Tetragonal Au2AgZn from first principles

The starting structure is a guess, made by putting other elements into another crystal's structure, and relaxing or resizing it with learned potentials.

Our DFT code relaxed the cell in r2SCAN, with our DFT code's soft PAW datasets, plane waves to 500 eV, Gaussian smearing of 0.1 eV. A copy was also relaxed with the hybrid HSE06 (our DFT code).

Computing times, on virtual CPUs of a shared AMD EPYC server
Method | k-points | One run
r2SCAN (our DFT code) | 12×12×5 | 37 s on 1 CPU
rMS-RPBEl (VASP) | 12×12×5 | not given
r2SCAN+D3(BJ)-ATM (our DFT code) | 12×12×5 | 17 s on 1 CPU
HSE06 (our DFT code) | 10×10×4 | 57 s on 2 CPUs
One run is the wall time to compute the 4-atom cell from scratch, at fixed geometry with those k-points, plus any analysis of its bands, orbitals and charges, which differs between methods.

The plasma energy is the unscreened one, from the bands' slopes on the Fermi surface, which was sampled on a fine grid of its own, and not on the k-mesh. It is not the plasmon's energy, which is shifted by transitions between bands. Among metals that have been measured, Drude fits to optical data mostly come within 10% of such values for simple and noble metals. They are up to about 40% lower for transition metals and their compounds, and lower still for strongly correlated ones. The mean over directions is a root mean square. Spin-orbit coupling can matter with Au: in tests on metals with 5d elements, it lowered the plasma energy by 5% typically and 17% at most. The resistivity is only the part that phonons cause in a perfect, ordered crystal, by the Boltzmann equation with harmonic phonons and no thermal expansion. In tests, half of 74 compounds measured 1.1 to 2 times r2SCAN's value, or 1.2 to 2.1 times PBEsol's, in part from their defects. A quarter measured more, carbides often several times as much, and a few about a third less than was computed. Spin-orbit coupling is left out, and can matter with Au: in tests with Ta, W, Re, Ir and Pt, leaving it out put the resistivity 4 to 36% low. The mean over directions is the inverse of the mean conductivity, and is near a polycrystal's value. HSE06 tends to make a metal's bands too wide and its moments too large, so a GGA is often nearer to measurement.

Method | Formation energy (eV/atom) | Volume per atom (Å³) | Resistivity from phonons at 300 K (mean over directions), in μΩ cm | Drude plasma energy (mean over directions), in eV
r2SCAN | −0.164 | 16.51 | 5.38 | 8.62
HSE06 | −0.168 | 16.73 | n/a | n/a

It has no band gap in r2SCAN. It has none in HSE06 either. Local-orbital BLYP in the program SIESTA disagrees on the volume per atom, giving 18.21 Å³.

At 0 K, r2SCAN finds no imaginary vibration in a supercell of 128 atoms.

The crystal is tetragonal (P4/mmm). Its primitive cell in POSCAR format:
Au2AgZn
1.0
3.0227 0 0
0 3.0227 0
0 0 7.2301
Zn Ag Au
1 1 2
Direct
0 0 0.5
0 0 0
0.5 0.5 0.2732
0.5 0.5 0.7268